Relaxed structures: Im-3m K(110) on C2/c Bi2Se3O10(100)

6 cells of K(110) on 2 of Bi2Se3O10(100), with [1-10] along [010]; the film is strained by +0.9% and −1.1% in the plane and −0.5% along its normal. The learned potential PET-MAD placed the film on the substrate, for up to three pairs of terminations. DFT then relaxed up to 6 Å on each side of the interface, with the rest of the substrate held and the rest of the film rigid, and the same atoms of each slab alone.

The strained slab of Im-3m K(110) alone (K24), relaxed in r2SCAN+rVV10:
24
Lattice="7.4169 0 0 0 16.0572 0 0 0 25.6" pbc="T T F"
K 4.136 2.582 7.229
K 0.438 5.265 7.239
K 4.144 7.917 7.227
K 0.432 10.614 7.25
K 4.147 13.306 7.245
K 0.432 15.971 7.242
K 3.785 10.609 10.948
K 0.072 13.284 10.949
K 0.076 2.585 10.958
K 3.79 5.259 10.953
K 0.079 7.938 10.963
K 3.777 15.963 10.952
K 3.798 2.579 14.649
K 0.089 5.256 14.649
K 3.798 7.932 14.649
K 0.089 10.608 14.649
K 3.798 13.284 14.649
K 0.089 15.96 14.649
K 0.091 2.578 18.373
K 3.799 5.254 18.373
K 0.091 7.931 18.373
K 3.799 10.607 18.373
K 0.091 13.283 18.373
K 3.799 15.959 18.373
